Relaxed structures from a DFT study of the reaction H* + H* → H2(g) (recombinative desorption) at an adatom and the nearest rest atom (N-H and Ga-H) on H-covered GaN(0001)-2×2 with N adatoms

They can include metastable forms and reference structures, such as a clean host or a free molecule. Learned potentials proposed many of the starting structures, and made any amorphous part.

A slab (B3F9Ga48H15N51), relaxed in r2SCAN+rVV10 with the first 45 atoms held:
126
Lattice="11.0051 0 0 -5.5026 9.5307 0 0 0 25" pbc="T T F"
F 3.091 1.156 6
F 8.459 2.099 6
F -0.544 3.099 6
F -2.412 4.332 6
F 2.956 5.276 6
F 4.958 6.276 6
F 3.091 7.509 6
F -2.546 8.453 6
F -0.544 9.453 6
B 3.668 0 6.457
B -1.834 3.177 6.457
B 3.668 6.354 6.457
H 9.171 0 6.987
H 0.917 1.588 6.987
H 6.42 1.588 6.987
H 3.668 3.177 6.987
H 0.917 4.765 6.987
H 6.42 4.765 6.987
H -1.834 6.354 6.987
H -4.585 7.942 6.987
H 0.917 7.942 6.987
N 3.668 0 7.997
N 9.171 0 7.997
N 0.917 1.588 7.997
N 6.42 1.588 7.997
N -1.834 3.177 7.997
N 3.668 3.177 7.997
N 0.917 4.765 7.997
N 6.42 4.765 7.997
N -1.834 6.354 7.997
N 3.668 6.354 7.997
N -4.585 7.942 7.997
N 0.917 7.942 7.997
Ga 1.834 0 8.635
Ga 7.337 0 8.635
Ga -0.917 1.588 8.635
Ga 4.586 1.588 8.635
Ga 1.834 3.177 8.635
Ga 7.337 3.177 8.635
Ga -0.917 4.765 8.635
Ga 4.585 4.765 8.635
Ga -3.668 6.354 8.635
Ga 1.834 6.354 8.635
Ga -0.917 7.942 8.635
Ga 4.585 7.942 8.635
N 7.341 0.008 10.572
N 4.588 1.594 10.572
N 10.082 1.583 10.58
N 1.839 3.185 10.572
N 7.335 3.168 10.58
N -0.914 4.771 10.572
N 4.579 4.759 10.58
N 1.832 6.345 10.58
N -3.664 6.362 10.572
N -0.924 7.936 10.58
N 4.589 7.948 10.572
N -3.67 9.522 10.58
Ga 3.674 0.011 11.224
Ga 0.916 1.587 11.197
Ga 6.406 1.589 11.241
Ga -1.828 3.188 11.225
Ga 3.676 3.166 11.241
Ga 0.903 4.766 11.241
Ga 6.419 4.764 11.197
Ga -1.827 6.343 11.241
Ga 3.674 6.364 11.224
Ga 0.916 7.941 11.197
Ga 6.406 7.943 11.241
Ga 3.676 9.52 11.241
N 0.918 1.59 13.109
N 6.421 4.767 13.109
N 0.918 7.944 13.109
N 3.681 0.023 13.183
N 6.395 1.588 13.192
N -1.821 3.2 13.183
N 3.68 3.155 13.192
N 0.892 4.765 13.192
N -1.822 6.332 13.192
N 3.682 6.377 13.183
N 6.395 7.942 13.192
N 3.68 9.509 13.192
Ga 1.826 0.018 13.777
Ga -0.898 1.591 13.776
Ga 1.824 3.161 13.782
Ga 7.329 3.195 13.777
Ga 4.604 4.768 13.776
Ga 7.327 6.337 13.782
Ga 1.826 6.371 13.776
Ga -0.898 7.945 13.776
Ga 1.825 9.514 13.782
Ga 4.585 1.588 13.931
Ga -0.918 4.765 13.933
Ga 4.585 7.941 13.933
N 1.813 0.039 15.678
N -0.873 1.59 15.677
N 1.813 3.14 15.682
N 7.316 3.216 15.678
N 4.629 4.767 15.678
N 7.315 6.316 15.682
N 1.813 6.393 15.678
N -0.873 7.944 15.678
N 1.812 9.494 15.682
N 4.586 1.59 16.12
N -0.917 4.767 16.118
N 4.586 7.943 16.119
Ga 9.089 0.146 16.449
Ga 0.917 1.588 16.417
Ga 6.586 1.59 16.449
Ga 9.088 3.034 16.449
Ga 3.586 3.322 16.449
Ga 1.084 4.767 16.449
Ga 6.419 4.765 16.417
Ga 3.586 6.211 16.449
Ga -1.916 6.5 16.448
Ga -4.419 7.944 16.449
Ga 0.917 7.942 16.417
Ga -1.917 9.388 16.449
N 8.256 1.591 17.663
N 2.752 4.768 17.663
N -2.75 7.945 17.663
H 0.915 1.585 17.993
H 6.417 4.762 17.993
H 0.915 7.939 17.993
H 8.256 1.592 18.679
H 2.753 4.769 18.679
H -2.749 7.946 18.679

A slab (B3F9Ga48H13N51), relaxed in r2SCAN+rVV10 with the first 45 atoms held:
124
Lattice="11.0051 0 0 -5.5026 9.5307 0 0 0 25" pbc="T T F"
F 3.091 1.156 6
F 8.459 2.099 6
F -0.544 3.099 6
F -2.412 4.332 6
F 2.956 5.276 6
F 4.958 6.276 6
F 3.091 7.509 6
F -2.546 8.453 6
F -0.544 9.453 6
B 3.668 0 6.457
B -1.834 3.177 6.457
B 3.668 6.354 6.457
H 9.171 0 6.987
H 0.917 1.588 6.987
H 6.42 1.588 6.987
H 3.668 3.177 6.987
H 0.917 4.765 6.987
H 6.42 4.765 6.987
H -1.834 6.354 6.987
H -4.585 7.942 6.987
H 0.917 7.942 6.987
N 3.668 0 7.997
N 9.171 0 7.997
N 0.917 1.588 7.997
N 6.42 1.588 7.997
N -1.834 3.177 7.997
N 3.668 3.177 7.997
N 0.917 4.765 7.997
N 6.42 4.765 7.997
N -1.834 6.354 7.997
N 3.668 6.354 7.997
N -4.585 7.942 7.997
N 0.917 7.942 7.997
Ga 1.834 0 8.635
Ga 7.337 0 8.635
Ga -0.917 1.588 8.635
Ga 4.586 1.588 8.635
Ga 1.834 3.177 8.635
Ga 7.337 3.177 8.635
Ga -0.917 4.765 8.635
Ga 4.585 4.765 8.635
Ga -3.668 6.354 8.635
Ga 1.834 6.354 8.635
Ga -0.917 7.942 8.635
Ga 4.585 7.942 8.635
N 7.34 0.009 10.57
N 4.59 1.595 10.569
N 10.082 1.582 10.587
N 1.838 3.184 10.577
N 7.334 3.167 10.579
N -0.914 4.773 10.569
N 4.58 4.761 10.577
N 1.834 6.347 10.577
N -3.662 6.361 10.57
N -0.924 7.935 10.579
N 4.587 7.945 10.57
N -3.671 9.522 10.587
Ga 3.682 0.012 11.22
Ga 0.916 1.587 11.204
Ga 6.405 1.59 11.246
Ga -1.831 3.195 11.22
Ga 3.684 3.168 11.238
Ga 0.902 4.774 11.238
Ga 6.419 4.764 11.197
Ga -1.825 6.342 11.246
Ga 3.673 6.363 11.232
Ga 0.917 7.941 11.197
Ga 6.401 7.936 11.238
Ga 3.672 9.511 11.238
N 0.916 1.587 13.138
N 6.423 4.767 13.103
N 0.917 7.947 13.103
N 3.693 0.026 13.18
N 6.39 1.591 13.195
N -1.824 3.211 13.18
N 3.693 3.161 13.185
N 0.891 4.779 13.185
N -1.817 6.329 13.195
N 3.681 6.375 13.185
N 6.386 7.927 13.19
N 3.672 9.494 13.19
Ga 10.059 1.587 13.727
Ga 1.85 3.204 13.743
Ga -3.655 9.505 13.727
Ga 7.323 3.198 13.779
Ga 4.612 4.775 13.798
Ga 7.332 6.327 13.784
Ga 1.829 6.381 13.798
Ga -0.892 7.941 13.779
Ga 1.813 9.514 13.784
Ga 4.583 1.6 13.964
Ga -0.906 4.768 13.965
Ga 4.576 7.926 13.967
N 10.09 1.582 15.672
N 1.82 3.152 15.661
N 7.324 3.213 15.676
N 4.663 4.771 15.681
N 7.328 6.317 15.68
N 1.8 6.424 15.681
N -0.879 7.95 15.676
N -3.675 9.529 15.672
N 1.807 9.505 15.681
Ga 0.916 1.586 15.927
N 4.576 1.599 16.12
N -0.903 4.763 16.119
N 4.584 7.939 16.124
Ga 6.58 1.597 16.445
Ga 6.428 4.766 16.426
Ga -1.907 6.497 16.445
Ga 0.913 7.95 16.426
Ga 9.068 0.116 16.468
Ga 9.079 3.059 16.467
Ga 3.548 6.146 16.545
Ga -4.434 7.911 16.468
Ga -1.89 9.392 16.467
Ga 3.578 3.386 16.556
Ga 1.144 4.792 16.556
N 8.271 1.592 17.663
N 2.743 4.75 17.701
N -2.757 7.959 17.663
H 6.49 4.762 17.996
H 0.879 8.001 17.996
H 8.253 1.594 18.679
H -2.746 7.944 18.679
